Relaxed point defects in Tb7Cu3Te12 (P1)

Each is one defect in a periodic cell, named by the atoms that it adds and removes. Nearby atoms may have rearranged, and its site needn't be the most stable one. Unless it was free, the lattice is the bulk crystal's, which may come from another functional.

One Te vacancy (Cu9Tb21Te35, charge +2), loosely relaxed in r2SCAN+rVV10:
65
Lattice="11.2165 -6.4789 0.0046 -11.2187 -6.48 -0.001 4.9711 -4.3409 -13.9325" pbc="T T T"
Tb -2.55 -12.941 -13.922
Tb 4.998 -4.365 -13.92
Tb 5.176 -12.94 -13.824
Tb 1.165 -10.594 -13.749
Tb 12.394 -8.805 -13.738
Te 3.752 -15.066 -12.187
Te 0.028 -12.943 -12.209
Te 3.742 -10.815 -12.203
Te -3.734 -10.772 -12.102
Te 7.48 -8.647 -12.113
Te 3.69 -6.467 -12.099
Te 7.476 -12.947 -12.031
Te 11.166 -10.814 -12.038
Te -0.053 -8.596 -12.049
Tb 2.487 -12.943 -10.372
Tb 6.22 -6.485 -10.386
Tb -1.254 -6.469 -10.227
Te 5.007 -12.929 -8.66
Te 4.998 -4.28 -8.65
Te 1.248 -10.75 -8.64
Te 8.737 -10.706 -8.61
Te -2.522 -8.632 -8.584
Te 4.959 -8.624 -8.615
Te 12.443 -8.615 -8.626
Te 1.28 -6.463 -8.606
Te 8.757 -6.5 -8.649
Tb -3.724 -10.876 -6.858
Tb -7.477 -8.612 -6.885
Tb 0.012 -12.89 -6.833
Tb 3.741 -10.818 -6.831
Tb 0.002 -8.618 -6.812
Tb 7.449 -8.592 -6.814
Tb -3.725 -6.367 -6.847
Tb 3.772 -6.411 -6.821
Tb 0.018 -4.335 -6.793
Te -4.873 -8.61 -5.108
Te 2.473 -13.002 -4.986
Te -1.275 -10.715 -4.965
Te 6.194 -10.725 -4.982
Te 2.545 -8.61 -5.003
Te 10.006 -8.608 -5.011
Te 6.197 -6.496 -4.952
Te 2.486 -4.229 -4.992
Te -1.281 -6.518 -4.936
Cu 1.257 -10.801 -4.458
Cu 1.258 -6.421 -4.453
Cu -6.227 -6.464 -4.416
Cu 8.72 -6.431 -4.43
Cu -2.505 -4.308 -4.443
Cu 4.999 -4.267 -4.397
Cu -6.141 -8.603 -2.924
Cu 2.507 -8.609 -2.299
Cu -1.23 -2.118 -2.33
Te 1.17 -10.771 -1.791
Te 5.008 -8.605 -1.788
Te 1.188 -6.431 -1.787
Te 8.707 -6.397 -1.756
Te -2.516 -4.319 -1.765
Te 1.285 -2.116 -1.822
Te -6.169 -6.383 -1.746
Te 5.058 -4.335 -1.731
Tb 3.71 -10.728 -0.005
Tb 7.452 -8.6 -0.007
Tb 3.717 -6.481 -0.008
Tb 0.021 -4.219 0

One Tb vacancy (Cu9Tb20Te36, charge -3), relaxed in r2SCAN+rVV10:
65
Lattice="11.2165 -6.4789 0.0046 -11.2187 -6.48 -0.001 4.9711 -4.3409 -13.9325" pbc="T T T"
Tb 4.934 -17.255 -13.91
Tb 8.705 -10.814 -13.919
Tb 4.933 -8.628 -13.922
Tb 1.264 -15.007 -13.799
Tb 4.874 -12.94 -13.846
Tb 1.268 -10.875 -13.81
Te 3.743 -15.131 -12.126
Te -0.089 -12.939 -12.118
Te 7.442 -12.948 -12.104
Te -3.755 -10.777 -12.136
Te 3.745 -10.754 -12.132
Te 11.194 -10.785 -12.096
Te -0.027 -8.63 -12.113
Te 7.466 -8.63 -12.133
Te 3.68 -6.462 -12.112
Tb -1.269 -6.477 -10.399
Tb 6.206 -6.471 -10.428
Te 4.998 -12.95 -8.633
Te 8.713 -10.766 -8.624
Te 1.228 -10.743 -8.629
Te -2.532 -8.619 -8.6
Te 4.95 -8.6 -8.634
Te 12.408 -8.628 -8.605
Te 1.237 -6.466 -8.626
Te 8.698 -6.455 -8.634
Te 4.992 -4.292 -8.633
Tb -7.539 -8.564 -6.953
Tb 0.041 -12.899 -6.928
Tb 3.693 -10.868 -6.936
Tb 7.462 -8.621 -6.852
Tb -3.756 -10.814 -6.811
Tb 0.001 -8.656 -6.85
Tb -3.803 -6.417 -6.845
Tb 3.718 -6.416 -6.836
Tb 0.009 -4.29 -6.836
Te 2.45 -12.989 -5.004
Te -1.287 -10.741 -4.999
Te 6.178 -10.696 -5.014
Te -4.993 -8.617 -5.01
Te 2.537 -8.621 -5.019
Te 9.983 -8.593 -5.018
Te -1.285 -6.503 -5.002
Te 6.179 -6.527 -4.995
Te 2.472 -4.243 -5.011
Cu 1.232 -10.795 -4.423
Cu -6.25 -6.405 -4.424
Cu 1.24 -6.431 -4.429
Cu 8.687 -6.432 -4.409
Cu -2.514 -4.306 -4.43
Cu 4.976 -4.333 -4.416
Cu -4.987 -8.61 -2.262
Cu 2.488 -8.604 -2.269
Cu -1.276 -2.121 -2.261
Te 1.221 -10.785 -1.778
Te -2.478 -8.602 -1.781
Te 5 -8.596 -1.792
Te -6.216 -6.389 -1.777
Te 1.231 -6.417 -1.773
Te 8.663 -6.397 -1.76
Te -2.552 -4.322 -1.774
Te 4.996 -4.343 -1.766
Te 1.24 -2.117 -1.783
Tb 3.732 -10.732 0.002
Tb -7.476 -8.6 -0.014
Tb 7.439 -8.602 -0.002

One Cu vacancy (Cu8Tb21Te36, charge -1), loosely relaxed in r2SCAN+rVV10:
65
Lattice="11.2165 -6.4789 0.0046 -11.2187 -6.48 -0.001 4.9711 -4.3409 -13.9325" pbc="T T T"
Tb 1.221 -15.06 -13.927
Tb 8.714 -10.826 -13.919
Tb 4.967 -8.583 -13.921
Tb 4.973 -4.347 -13.917
Te 3.724 -15.116 -12.109
Te -0.056 -12.958 -12.084
Te 7.428 -12.952 -12.108
Te -3.761 -10.763 -12.1
Te 3.72 -10.782 -12.117
Te 11.21 -10.781 -12.108
Te 0.005 -8.633 -12.099
Te 7.473 -8.634 -12.116
Te 3.688 -6.468 -12.098
Tb 2.472 -12.948 -10.388
Tb -1.276 -6.474 -10.401
Tb 6.231 -6.47 -10.379
Te 4.987 -12.948 -8.65
Te 1.238 -10.756 -8.628
Te 8.725 -10.748 -8.63
Te -2.513 -8.634 -8.622
Te 4.952 -8.609 -8.612
Te 12.423 -8.613 -8.612
Te 1.241 -6.462 -8.628
Te 8.714 -6.47 -8.601
Te 4.973 -4.277 -8.621
Tb 0.012 -12.893 -6.801
Tb -3.768 -10.804 -6.79
Tb 3.743 -10.83 -6.816
Tb -7.504 -8.592 -6.833
Tb -0.015 -8.615 -6.841
Tb 7.443 -8.634 -6.804
Tb -3.747 -6.426 -6.844
Tb 3.734 -6.413 -6.826
Tb -0.01 -4.333 -6.824
Te 2.478 -12.971 -5.008
Te 6.188 -10.79 -5.034
Te -1.284 -10.707 -4.988
Te -4.996 -8.577 -5.041
Te 2.516 -8.611 -5.009
Te 9.996 -8.614 -5.001
Te -1.282 -6.507 -4.986
Te 6.184 -6.515 -4.97
Te 2.459 -4.237 -4.993
Cu 1.235 -10.808 -4.43
Cu 1.235 -6.425 -4.431
Cu 8.711 -6.423 -4.426
Cu -2.534 -4.312 -4.445
Cu 4.986 -4.294 -4.434
Cu -5.006 -8.59 -2.336
Cu 2.485 -8.611 -2.27
Cu -1.257 -2.129 -2.271
Te 1.219 -10.804 -1.772
Te -2.49 -8.603 -1.808
Te 5.002 -8.602 -1.81
Te -6.249 -6.41 -1.809
Te 1.229 -6.405 -1.775
Te 8.706 -6.403 -1.773
Te -2.519 -4.327 -1.777
Te 4.959 -4.315 -1.771
Te 1.258 -2.119 -1.807
Tb 3.763 -10.759 -0.006
Tb -7.505 -8.568 -0.024
Tb -0.049 -8.604 -0.017
Tb 7.435 -8.606 -0.014
Tb -3.781 -6.492 -0.001

One interstitial Te atom (Cu9Tb21Te37, charge -2), relaxed in r2SCAN+rVV10:
67
Lattice="11.2165 -6.4789 0.0046 -11.2187 -6.48 -0.001 4.9711 -4.3409 -13.9325" pbc="T T T"
Tb 8.675 -15.078 -13.88
Tb 1.217 -10.832 -13.858
Tb 8.696 -10.831 -13.89
Tb 4.964 -8.593 -13.884
Tb 8.669 -6.492 -13.855
Tb 4.966 -4.369 -13.928
Te 3.746 -15.141 -12.123
Te -0.01 -12.992 -12.082
Te 7.391 -12.933 -12.099
Te -3.792 -10.806 -12.087
Te 3.753 -10.801 -12.116
Te 11.204 -10.754 -12.112
Te 7.442 -8.683 -12.073
Te -0.037 -8.6 -12.107
Te 3.656 -6.475 -12.096
Tb -1.314 -6.385 -10.354
Tb 2.569 -12.964 -10.337
Tb 6.154 -6.554 -10.325
Te -1.226 -10.767 -9.125
Te 1.848 -10.613 -8.618
Te 12.458 -8.603 -8.612
Te -2.952 -8.187 -8.617
Te 8.57 -7.044 -8.61
Te 1.222 -6.436 -8.643
Te 4.954 -4.304 -8.634
Te 5.016 -12.918 -8.512
Te 8.682 -10.742 -8.51
Te 4.951 -8.637 -8.475
Tb -3.554 -10.867 -7.167
Tb -0.025 -12.716 -7.106
Tb -0.153 -8.74 -7.138
Tb -7.472 -8.593 -6.816
Tb 3.724 -6.421 -6.783
Tb -0.037 -4.332 -6.798
Tb 3.847 -10.857 -6.551
Tb 7.353 -8.693 -6.574
Tb -3.775 -6.278 -6.589
Te -1.31 -10.67 -4.999
Te -4.931 -8.678 -5.037
Te 2.395 -8.595 -5.043
Te 10.058 -8.546 -5.02
Te -1.227 -6.528 -4.982
Te 6.204 -6.381 -4.998
Te 2.44 -4.209 -4.985
Te 2.405 -13.05 -4.944
Te 6.202 -10.731 -4.669
Cu 1.203 -10.832 -4.52
Cu 8.724 -6.394 -4.529
Cu -6.26 -6.515 -4.356
Cu 1.259 -6.367 -4.352
Cu -2.413 -4.282 -4.381
Cu 4.906 -4.265 -4.341
Cu -5.015 -8.63 -2.357
Cu 2.456 -8.609 -2.335
Cu -1.232 -2.167 -2.339
Te 1.222 -10.822 -1.785
Te -2.504 -8.583 -1.784
Te 4.96 -8.602 -1.768
Te 8.713 -6.437 -1.793
Te 1.276 -2.159 -1.758
Te -6.277 -6.451 -1.691
Te 1.227 -6.403 -1.729
Te -2.504 -4.344 -1.723
Te 4.948 -4.33 -1.711
Tb -3.722 -10.741 -0.002
Tb -0.048 -8.628 -0.031
Tb 7.423 -8.6 -0.01

One interstitial Te atom (Cu9Tb21Te37, charge -1, atomic moments summing to 0.7 μB), relaxed in r2SCAN+rVV10:
67
Lattice="11.2165 -6.4789 0.0046 -11.2187 -6.48 -0.001 4.9711 -4.3409 -13.9325" pbc="T T T"
Tb 8.677 -15.08 -13.893
Tb 1.222 -10.844 -13.877
Tb 8.696 -10.834 -13.89
Tb 4.965 -8.601 -13.884
Tb 8.668 -6.499 -13.861
Te 3.759 -15.17 -12.135
Te -0.009 -12.989 -12.076
Te 7.393 -12.941 -12.107
Te -3.78 -10.812 -12.072
Te 3.75 -10.814 -12.124
Te 11.2 -10.773 -12.103
Te 7.444 -8.68 -12.067
Te -0.027 -8.601 -12.142
Te 3.648 -6.481 -12.104
Tb 2.583 -13.022 -10.39
Tb -1.309 -6.43 -10.374
Tb 6.13 -6.547 -10.349
Te -1.065 -10.548 -9.115
Te 1.845 -10.656 -8.651
Te -3.057 -8.265 -8.675
Te 12.433 -8.586 -8.605
Te 8.561 -6.883 -8.605
Te 1.216 -6.46 -8.635
Te 4.943 -4.309 -8.616
Te 5.003 -12.899 -8.517
Te 8.693 -10.757 -8.534
Te 4.944 -8.654 -8.483
Tb -0.022 -12.697 -7.066
Tb -3.616 -10.846 -7.045
Tb -0.124 -8.676 -7.011
Tb -7.488 -8.594 -6.822
Tb 3.719 -6.424 -6.782
Tb -0.027 -4.329 -6.804
Tb 7.382 -8.695 -6.627
Tb -3.771 -6.306 -6.619
Tb 3.847 -10.845 -6.54
Te -1.315 -10.677 -4.972
Te -4.941 -8.666 -5.025
Te 2.408 -8.591 -5.019
Te 10.057 -8.546 -5.03
Te -1.242 -6.52 -4.969
Te 6.197 -6.421 -4.984
Te 2.447 -4.211 -4.982
Te 2.395 -13.044 -4.949
Te 6.214 -10.745 -4.704
Cu 1.205 -10.824 -4.507
Cu 8.716 -6.403 -4.506
Cu -2.41 -4.274 -4.373
Cu 4.928 -4.282 -4.35
Cu -6.275 -6.507 -4.348
Cu 1.252 -6.361 -4.349
Cu -5.02 -8.631 -2.341
Cu 2.454 -8.612 -2.302
Cu -1.229 -2.165 -2.334
Te 1.223 -10.831 -1.792
Te -2.508 -8.603 -1.793
Te 4.961 -8.601 -1.781
Te 8.72 -6.433 -1.795
Te 1.279 -2.168 -1.767
Te -6.281 -6.453 -1.701
Te 1.222 -6.406 -1.733
Te -2.502 -4.342 -1.729
Te 4.952 -4.338 -1.717
Tb -3.729 -10.754 0.002
Tb -0.049 -8.637 -0.04
Tb 7.422 -8.595 -0.03
Tb 0.007 -0.046 -0.002

One interstitial Tb atom (Cu9Tb22Te36, charge +3), relaxed in r2SCAN+rVV10:
67
Lattice="11.2165 -6.4789 0.0046 -11.2187 -6.48 -0.001 4.9711 -4.3409 -13.9325" pbc="T T T"
Tb 4.931 -8.551 -13.924
Te 3.689 -15.091 -12.123
Te -0.111 -12.923 -12.138
Te 7.414 -12.884 -12.119
Te -3.753 -10.756 -12.129
Te 3.71 -10.754 -12.12
Te 11.196 -10.713 -12.139
Te -0.041 -8.607 -12.128
Te 7.471 -8.623 -12.145
Te 3.67 -6.412 -12.109
Tb 2.339 -12.856 -10.416
Tb -5.021 -8.595 -10.412
Tb 6.183 -6.557 -10.41
Tb -1.178 -6.387 -10.421
Te 8.69 -10.741 -8.65
Te 8.689 -6.419 -8.652
Te 4.948 -12.894 -8.64
Te 1.21 -10.698 -8.622
Te -2.536 -8.582 -8.629
Te 4.898 -8.607 -8.612
Te 12.411 -8.579 -8.63
Te 1.25 -6.44 -8.627
Te 4.933 -4.267 -8.637
Tb 7.447 -8.59 -6.868
Tb -0.044 -12.866 -6.846
Tb -3.76 -10.832 -6.773
Tb 3.683 -10.756 -6.784
Tb -7.578 -8.568 -6.79
Tb -0.005 -8.575 -6.803
Tb 3.691 -6.426 -6.792
Tb -3.743 -6.343 -6.776
Tb -0.043 -4.298 -6.845
Te 2.416 -12.949 -4.973
Te -1.316 -10.679 -4.997
Te 6.165 -10.675 -4.991
Te -4.996 -8.577 -5.036
Te 2.485 -8.582 -4.984
Te 9.968 -8.576 -5.025
Te -1.314 -6.486 -4.976
Te 6.161 -6.5 -4.987
Te 2.423 -4.217 -4.998
Cu -6.279 -6.387 -4.451
Cu 4.943 -4.292 -4.5
Cu 1.186 -10.766 -4.419
Cu 1.194 -6.392 -4.424
Cu 8.68 -6.393 -4.429
Cu -2.533 -4.281 -4.428
Cu -5.015 -8.57 -2.295
Cu -1.281 -2.105 -2.309
Cu 2.467 -8.561 -2.242
Te 1.208 -10.761 -1.778
Te -2.513 -8.581 -1.839
Te 4.988 -8.544 -1.837
Te -6.275 -6.386 -1.796
Te 1.215 -6.353 -1.785
Te 8.679 -6.372 -1.788
Te -2.538 -4.298 -1.789
Te 4.945 -4.295 -1.843
Te 1.237 -2.102 -1.835
Tb -3.806 -10.691 -0.053
Tb 3.773 -10.677 -0.076
Tb -7.537 -8.613 -0.088
Tb -0.107 -8.529 -0.098
Tb 11.182 -6.493 -0.069
Tb 7.428 -8.578 -0.02
Tb -3.76 -6.447 -0.001
Tb 3.746 -6.413 -0.046

One interstitial Cu atom (Cu10Tb21Te36, charge +1), loosely relaxed in r2SCAN+rVV10:
67
Lattice="11.2165 -6.4789 0.0046 -11.2187 -6.48 -0.001 4.9711 -4.3409 -13.9325" pbc="T T T"
Tb 1.238 -10.838 -13.924
Tb 8.714 -10.825 -13.913
Tb 4.961 -8.575 -13.911
Te -3.768 -10.817 -12.157
Te 3.742 -15.115 -12.104
Te 7.457 -13.005 -12.075
Te -0.066 -12.939 -12.102
Te 3.718 -10.767 -12.105
Te 11.227 -10.726 -12.118
Te -0.093 -8.644 -12.089
Te 7.472 -8.645 -12.106
Te 3.667 -6.455 -12.095
Cu -2.616 -8.771 -11.143
Tb 2.467 -12.954 -10.392
Tb 6.181 -6.513 -10.356
Tb -1.187 -6.332 -10.348
Te 4.99 -12.955 -8.629
Te 1.232 -10.754 -8.63
Te 8.706 -10.717 -8.605
Te -2.522 -8.592 -8.575
Te 4.943 -8.626 -8.594
Te 12.427 -8.615 -8.6
Te 1.28 -6.455 -8.612
Te 8.716 -6.458 -8.629
Te 4.987 -4.273 -8.628
Tb -0.013 -12.895 -6.836
Tb -3.768 -10.847 -6.81
Tb 3.721 -10.83 -6.821
Tb -7.501 -8.614 -6.85
Tb 0.018 -8.613 -6.836
Tb 7.452 -8.595 -6.826
Tb -3.769 -6.38 -6.822
Tb 3.747 -6.41 -6.816
Tb -0.002 -4.329 -6.805
Te 2.438 -13.003 -4.976
Te -1.29 -10.709 -5.012
Te 6.19 -10.714 -4.986
Te -4.954 -8.605 -5.026
Te 2.523 -8.614 -5.008
Te 9.995 -8.607 -4.999
Te -1.293 -6.523 -5.001
Te 6.19 -6.512 -4.968
Te 2.461 -4.239 -4.986
Cu 1.224 -10.798 -4.441
Cu -6.256 -6.427 -4.443
Cu 1.23 -6.433 -4.415
Cu 8.714 -6.417 -4.428
Cu -2.507 -4.321 -4.425
Cu 4.978 -4.306 -4.429
Cu -4.978 -8.636 -2.292
Cu 2.467 -8.59 -2.288
Cu -1.259 -2.127 -2.275
Te 1.188 -10.79 -1.794
Te -2.471 -8.592 -1.822
Te 4.995 -8.572 -1.834
Te -6.232 -6.434 -1.795
Te 1.221 -6.394 -1.757
Te 8.683 -6.408 -1.78
Te -2.528 -4.321 -1.765
Te 4.969 -4.343 -1.784
Te 1.256 -2.107 -1.792
Tb 3.738 -10.721 -0.152
Tb -3.727 -10.702 0.001
Tb -0.063 -8.595 -0.01
Tb 7.422 -8.592 -0.012
Tb 11.172 -6.471 -0.005
Tb 3.715 -2.159 -0.043

Te in place of one Tb atom (Cu9Tb20Te37, charge +1), relaxed in r2SCAN+rVV10:
66
Lattice="11.2165 -6.4789 0.0046 -11.2187 -6.48 -0.001 4.9711 -4.3409 -13.9325" pbc="T T T"
Tb 1.191 -15.049 -13.921
Tb 1.226 -10.843 -13.921
Tb 8.685 -10.826 -13.914
Tb 4.936 -8.6 -13.916
Te 5.039 -4.402 -13.834
Te 3.67 -15.12 -12.108
Te 7.416 -12.966 -12.111
Te -0.077 -12.93 -12.067
Te -3.76 -10.781 -12.13
Te 3.721 -10.758 -12.1
Te 11.183 -10.778 -12.116
Te 0.009 -8.641 -12.102
Te 7.441 -8.639 -12.12
Te 3.7 -6.366 -12.105
Tb 2.473 -12.932 -10.362
Tb -1.277 -6.47 -10.404
Tb 6.246 -6.513 -10.326
Te 4.994 -12.943 -8.633
Te 1.248 -10.736 -8.626
Te 8.719 -10.75 -8.632
Te -2.532 -8.621 -8.624
Te 4.939 -8.622 -8.614
Te 12.432 -8.615 -8.615
Te 1.26 -6.464 -8.641
Te 8.745 -6.462 -8.635
Te 4.985 -4.29 -8.631
Tb -7.491 -8.614 -6.859
Tb -0.005 -4.347 -6.852
Tb 0.018 -12.879 -6.833
Tb -3.74 -10.816 -6.823
Tb 3.733 -10.831 -6.811
Tb -0.026 -8.602 -6.848
Tb 7.456 -8.619 -6.847
Tb -3.738 -6.415 -6.841
Tb 3.736 -6.409 -6.811
Te 10 -8.604 -5.067
Te 2.461 -13.006 -4.979
Te -1.276 -10.719 -4.994
Te 6.203 -10.717 -4.992
Te -4.957 -8.613 -5.02
Te 2.507 -8.618 -5.013
Te -1.286 -6.503 -4.99
Te 6.219 -6.51 -4.967
Te 2.444 -4.218 -4.973
Cu 4.97 -4.319 -4.459
Cu 1.232 -10.812 -4.416
Cu -6.237 -6.427 -4.428
Cu 1.235 -6.424 -4.429
Cu 8.735 -6.424 -4.375
Cu -2.495 -4.301 -4.428
Cu -1.333 -2.205 -2.432
Cu -5.006 -8.622 -2.291
Cu 2.501 -8.537 -2.304
Te 1.261 -10.777 -1.771
Te -2.494 -8.613 -1.819
Te 5.006 -8.569 -1.845
Te -6.258 -6.42 -1.779
Te 1.187 -6.386 -1.771
Te -2.541 -4.346 -1.776
Te 4.934 -4.34 -1.806
Te 1.18 -2 -1.757
Te 8.787 -6.411 -1.717
Tb 3.773 -10.688 -0.025
Tb -7.458 -8.638 -0.006
Tb -0.071 -8.629 -0.009
Tb 7.392 -8.602 -0.038

Te in place of one Tb atom (Cu9Tb20Te37, charge -1), loosely relaxed in r2SCAN+rVV10:
66
Lattice="11.2165 -6.4789 0.0046 -11.2187 -6.48 -0.001 4.9711 -4.3409 -13.9325" pbc="T T T"
Tb 1.222 -15.043 -13.915
Tb 8.714 -15.018 -13.922
Tb -2.554 -12.903 -13.919
Tb 12.426 -12.918 -13.907
Tb -6.224 -10.804 -13.891
Tb 1.247 -10.805 -13.929
Tb 8.71 -10.782 -13.878
Tb 4.973 -8.555 -13.888
Te 3.727 -15.082 -12.126
Te -0.027 -12.913 -12.103
Te 7.41 -12.916 -12.096
Te 3.722 -10.76 -12.087
Te -3.738 -10.74 -12.057
Te 11.212 -10.749 -12.077
Te -0.001 -8.628 -12.12
Te 7.459 -8.593 -12.085
Te 3.708 -6.446 -12.067
Tb 2.484 -12.951 -10.35
Tb -1.287 -6.503 -10.374
Tb 6.252 -6.41 -10.255
Te 9.103 -6.856 -8.796
Te 4.474 -4.136 -8.804
Te 4.973 -12.931 -8.601
Te 1.273 -10.762 -8.612
Te 8.697 -10.813 -8.593
Te -2.502 -8.606 -8.63
Te 4.951 -8.604 -8.592
Te 12.436 -8.64 -8.594
Te 1.215 -6.494 -8.611
Te 7.058 -5.044 -7.629
Tb 7.488 -8.635 -6.85
Tb 3.748 -10.813 -6.789
Tb -0.063 -8.668 -6.82
Tb -3.749 -6.507 -6.807
Tb 3.69 -6.381 -6.846
Tb -0.023 -4.362 -6.811
Tb 0.053 -12.875 -6.744
Tb -7.505 -8.562 -6.749
Te -1.323 -10.742 -5.081
Te -4.932 -8.697 -5.089
Te 6.245 -6.4 -5.063
Te 6.214 -10.739 -4.982
Te 2.536 -8.596 -5.01
Te 9.996 -8.625 -4.994
Te -1.29 -6.537 -4.961
Te 2.428 -4.24 -4.958
Te 2.5 -12.929 -4.894
Cu 1.147 -10.756 -4.436
Cu -6.148 -6.533 -4.394
Cu 1.222 -6.442 -4.413
Cu -2.491 -4.335 -4.429
Cu 4.919 -4.295 -4.36
Cu 8.758 -6.441 -4.349
Cu -5.009 -8.546 -2.42
Cu 2.496 -8.577 -2.265
Cu -1.246 -2.099 -2.267
Te 1.224 -10.769 -1.766
Te -2.496 -8.591 -1.811
Te 5.019 -8.526 -1.824
Te 1.233 -6.376 -1.76
Te -2.504 -4.296 -1.769
Te 1.267 -2.094 -1.796
Te -6.25 -6.368 -1.743
Te 8.718 -6.377 -1.742
Te 4.966 -4.276 -1.748
Tb -0.053 -8.567 -0.024

Te in place of one Tb atom (Cu9Tb20Te37, charge -3), loosely relaxed in r2SCAN+rVV10:
66
Lattice="11.2165 -6.4789 0.0046 -11.2187 -6.48 -0.001 4.9711 -4.3409 -13.9325" pbc="T T T"
Tb -2.541 -12.903 -13.916
Tb 12.409 -12.908 -13.911
Tb -6.239 -10.799 -13.903
Tb 1.234 -10.784 -13.899
Tb 8.732 -10.799 -13.884
Tb 4.981 -8.575 -13.906
Tb 8.69 -15.044 -13.843
Te 3.722 -15.056 -12.147
Te -0.019 -12.915 -12.109
Te 7.42 -12.89 -12.063
Te 3.73 -10.763 -12.084
Te -3.755 -10.746 -12.058
Te 11.235 -10.728 -12.084
Te 0.012 -8.6 -12.076
Te 7.473 -8.625 -12.114
Te 3.687 -6.468 -12.12
Tb 2.481 -12.945 -10.329
Tb 6.207 -6.451 -10.339
Tb -1.239 -6.42 -10.277
Te 4.347 -4.124 -8.887
Te 9.123 -6.881 -8.804
Te 4.981 -12.936 -8.595
Te 1.277 -10.762 -8.593
Te 4.927 -8.654 -8.624
Te 12.426 -8.616 -8.585
Te -2.46 -8.533 -8.626
Te 8.693 -10.759 -8.526
Te 1.258 -6.489 -8.538
Te 6.952 -5.07 -7.92
Tb 3.762 -10.804 -6.765
Tb -0.064 -8.655 -6.821
Tb -7.484 -8.592 -6.763
Tb 7.419 -8.366 -6.832
Tb -3.726 -6.487 -6.807
Tb 3.999 -6.298 -6.849
Tb -0.009 -4.346 -6.781
Tb 0.01 -12.866 -6.741
Te -1.34 -10.741 -5.075
Te -4.91 -8.731 -5.105
Te 6.224 -10.743 -4.994
Te 2.534 -8.583 -5.034
Te 9.981 -8.606 -4.971
Te 2.479 -4.246 -4.968
Te 2.499 -12.944 -4.917
Te -1.277 -6.528 -4.939
Te 6.073 -6.737 -4.651
Cu 8.618 -6.423 -4.519
Cu 1.147 -10.757 -4.448
Cu -6.135 -6.557 -4.416
Cu 1.234 -6.421 -4.435
Cu 5.007 -4.402 -4.445
Cu -2.49 -4.33 -4.432
Cu -5.012 -8.532 -2.456
Cu 2.499 -8.594 -2.342
Cu -1.249 -2.1 -2.28
Te -2.494 -8.56 -1.792
Te 1.251 -6.389 -1.761
Te 8.728 -6.376 -1.758
Te -2.504 -4.3 -1.751
Te 1.268 -2.105 -1.783
Te 1.227 -10.77 -1.748
Te 4.981 -8.625 -1.704
Te -6.253 -6.359 -1.733
Te 4.959 -4.256 -1.744
Tb -3.744 -10.701 -0.009
Tb -0.028 -8.562 -0.012

Te in place of one Tb atom (Cu9Tb20Te37, charge -2, atomic moments summing to 0.7 μB), loosely relaxed in r2SCAN+rVV10:
66
Lattice="11.2165 -6.4789 0.0046 -11.2187 -6.48 -0.001 4.9711 -4.3409 -13.9325" pbc="T T T"
Tb 1.224 -15.029 -13.928
Tb 8.703 -15.027 -13.886
Tb -2.549 -12.892 -13.918
Tb 12.426 -12.902 -13.906
Tb -6.225 -10.792 -13.894
Tb 1.238 -10.786 -13.918
Tb 8.721 -10.777 -13.881
Tb 4.975 -8.56 -13.904
Te 3.728 -15.062 -12.142
Te -0.026 -12.905 -12.116
Te 7.428 -12.895 -12.086
Te 3.728 -10.754 -12.098
Te -3.743 -10.731 -12.057
Te 11.222 -10.733 -12.09
Te 0 -8.596 -12.105
Te 7.456 -8.6 -12.109
Te 3.702 -6.45 -12.101
Tb 2.485 -12.942 -10.356
Tb -1.258 -6.448 -10.311
Tb 6.232 -6.423 -10.296
Te 9.101 -6.87 -8.816
Te 4.429 -4.142 -8.849
Te 4.98 -12.935 -8.607
Te 1.274 -10.767 -8.607
Te 8.697 -10.771 -8.551
Te -2.484 -8.564 -8.632
Te 4.933 -8.647 -8.622
Te 12.441 -8.624 -8.597
Te 1.248 -6.497 -8.57
Te 6.976 -5.138 -7.731
Tb 3.753 -10.813 -6.779
Tb -0.068 -8.66 -6.825
Tb -7.484 -8.58 -6.762
Tb 7.433 -8.478 -6.834
Tb -3.727 -6.49 -6.814
Tb 3.871 -6.357 -6.837
Tb -0.009 -4.357 -6.796
Tb 0.032 -12.875 -6.748
Te -1.344 -10.758 -5.094
Te -4.904 -8.73 -5.11
Te 6.217 -10.75 -4.99
Te 2.524 -8.598 -5.01
Te 9.987 -8.617 -4.986
Te 2.465 -4.245 -4.97
Te 2.5 -12.945 -4.916
Te -1.28 -6.529 -4.944
Te 6.113 -6.652 -4.743
Cu 1.131 -10.77 -4.441
Cu -6.135 -6.565 -4.418
Cu 1.235 -6.427 -4.425
Cu 8.672 -6.448 -4.407
Cu 4.978 -4.363 -4.402
Cu -2.493 -4.332 -4.429
Cu -5.014 -8.531 -2.456
Cu 2.501 -8.585 -2.285
Cu -1.254 -2.085 -2.278
Te 1.225 -10.767 -1.76
Te -2.497 -8.567 -1.808
Te 5.008 -8.563 -1.768
Te 1.245 -6.377 -1.758
Te -2.505 -4.287 -1.759
Te 1.263 -2.091 -1.786
Te -6.255 -6.356 -1.748
Te 8.732 -6.359 -1.741
Te 4.956 -4.249 -1.742
Tb -0.039 -8.56 -0.02
